Relaxed surfaces of Sc2Ni2Pb (Cmmm)

Miller indices refer to the conventional cell with roughly a = 4.0 Å, b = 13.7 Å, c = 3.3 Å. A slab's termination, or an adsorbate's site, needn't be the most stable one. Unless it was free, the lattice is the bulk crystal's, which may come from another functional.

A (010) slab (4 Ni, 2 Pb and 4 Sc atoms), relaxed in RPBE with the first 3 atoms held:
10
Lattice="3.415 0 0 0 4.0023 0 0 0 26.7926" pbc="T T F"
Pb 1.707 0 12.38
Sc 0 2.001 14.413
Ni 1.707 0 15.138
Sc 0 0 7.528
Ni 1.707 2.001 8.147
Ni 1.707 0 9.612
Sc 0 2.001 10.325
Ni 1.707 2.001 16.619
Sc 0 0 17.318
Pb 1.707 2.001 19.486
